Relaxed crystal structures

GeSiHI (P3m1), relaxed in r2SCAN+rVV10:
{"group": "P3m1", "cell": {"a": 4.02, "c": 6.882}, "sites": [["Ge", "1b", "1/3", "2/3", 0.104], ["I", "1b", "1/3", "2/3", 0.4728], ["Si", "1c", "2/3", "1/3", 0.0045], ["H", "1c", "2/3", "1/3", 0.7874]]}

Cd3ZnGe2Si2As8 (P-4), relaxed in r2SCAN+rVV10:
{"group": "P-4", "cell": {"a": 5.847, "c": 11.076}, "sites": [["Zn", "1a", 0, 0, 0], ["Cd", "1d", 0.5, 0.5, 0.5], ["Cd", "2g", 0, 0.5, 0.246], ["Ge", "1b", 0, 0, 0.5], ["Ge", "1c", 0.5, 0.5, 0], ["Si", "2g", 0, 0.5, 0.7535], ["As", "4h", 0.2727, 0.2343, 0.121], ["As", "4h", 0.7817, 0.7432, 0.6296]]}

NaInGeSiAs4 (I-4), relaxed in r2SCAN+rVV10:
{"group": "I-4", "cell": {"a": 6.029, "c": 10.99}, "sites": [["Na", "2a", 0, 0, 0], ["In", "2c", 0, 0.5, 0.25], ["Ge", "2b", 0, 0, 0.5], ["Si", "2d", 0, 0.5, 0.75], ["As", "8g", 0.2909, 0.244, 0.1257]]}

Ga4GeSiAs4 (Imm2), relaxed in r2SCAN+rVV10:
{"group": "Imm2", "cell": {"a": 3.971, "b": 19.871, "c": 5.629}, "sites": [["Si", "2a", 0, 0, 0], ["Ge", "2b", 0, 0.5, 0.7387], ["Ga", "4d", 0, 0.4025, 0.999], ["Ga", "4d", 0, 0.1982, 0.0149], ["As", "4d", 0, 0.098, 0.7569], ["As", "4d", 0, 0.2987, 0.7658]]}

In2Ga2GeSiAs4 (Imm2), relaxed in r2SCAN+rVV10:
{"group": "Imm2", "cell": {"a": 4.062, "b": 20.378, "c": 5.861}, "sites": [["Si", "2a", 0, 0, 0.012], ["Ge", "2b", 0, 0.5, 0.7339], ["In", "4d", 0, 0.4, 0.0081], ["Ga", "4d", 0, 0.1993, 0.0237], ["As", "4d", 0, 0.0982, 0.7911], ["As", "4d", 0, 0.2923, 0.7595]]}

In2Ga2GeSiAs3P (Cm), relaxed in r2SCAN+rVV10:
{"group": "Im", "cell": {"a": 20.241, "b": 4.03, "c": 5.818, "beta": 89.81}, "sites": [["Si", "2a", 0, 0, 0.012], ["Ge", "2a", 0.4987, 0, 0.7362], ["In", "2a", 0.3968, 0, 0.008], ["In", "2a", 0.5998, 0, 0.0072], ["Ga", "2a", 0.2024, 0, 0.0223], ["Ga", "2a", 0.8001, 0, 0.0382], ["As", "2a", 0.0996, 0, 0.7936], ["As", "2a", 0.9004, 0, 0.7953], ["P", "2a", 0.2921, 0, 0.7616], ["As", "2a", 0.7092, 0, 0.7621]]}

In3AlGeSiAs4 (Cm), relaxed in r2SCAN+rVV10:
{"group": "Im", "cell": {"a": 20.733, "b": 4.124, "c": 5.939, "beta": 89.88}, "sites": [["Si", "2a", 0, 0, 0.012], ["Ge", "2a", 0.5023, 0, 0.7302], ["In", "2a", 0.4054, 0, 0.0121], ["In", "2a", 0.5989, 0, 0.0093], ["In", "2a", 0.201, 0, 0.0288], ["Al", "2a", 0.8063, 0, 0.0308], ["As", "2a", 0.0943, 0, 0.7842], ["As", "2a", 0.9042, 0, 0.79], ["As", "2a", 0.3011, 0, 0.7578], ["As", "2a", 0.71, 0, 0.7946]]}

In3AlGeSiAs4 (Pmn21), relaxed in r2SCAN+rVV10:
{"group": "Pmn2_1", "cell": {"a": 4.139, "b": 20.845, "c": 5.889}, "sites": [["Si", "2a", 0, 0.0445, 0.995], ["Ge", "2a", 0, 0.9579, 0.7232], ["In", "2a", 0, 0.8606, 1.0099], ["As", "2a", 0, 0.142, 0.7879], ["In", "2a", 0, 0.2483, 1.0322], ["As", "2a", 0, 0.7489, 0.8001], ["Al", "2a", 0, 0.652, 0.0321], ["As", "2a", 0, 0.3479, 0.7585], ["In", "2a", 0, 0.4479, 1.0307], ["As", "2a", 0, 0.5553, 0.7986]]}

In3AlGeSiAs4 (Pmn21), relaxed in r2SCAN+rVV10:
{"group": "Pmn2_1", "cell": {"a": 4.15, "b": 41.82, "c": 5.867}, "sites": [["Si", "2a", 0, 0.0221, 0.9851], ["Ge", "2a", 0, 0.9765, 0.7247], ["Si", "2a", 0, 0.9324, 0.995], ["Ge", "2a", 0, 0.0671, 0.7258], ["In", "2a", 0, 0.1159, 0.0084], ["As", "2a", 0, 0.8838, 0.7866], ["In", "2a", 0, 0.8307, 0.0312], ["As", "2a", 0, 0.1716, 0.7986], ["Al", "2a", 0, 0.2199, 0.0316], ["As", "2a", 0, 0.781, 0.7574], ["In", "2a", 0, 0.7314, 0.0316], ["As", "2a", 0, 0.2683, 0.7985], ["In", "2a", 0, 0.3219, 0.0324], ["As", "2a", 0, 0.6782, 0.7976], ["In", "2a", 0, 0.6251, 0.0315], ["As", "2a", 0, 0.3754, 0.7983], ["Al", "2a", 0, 0.4238, 0.0315], ["As", "2a", 0, 0.5755, 0.7574], ["In", "2a", 0, 0.5256, 0.0298], ["As", "2a", 0, 0.4721, 0.797]]}
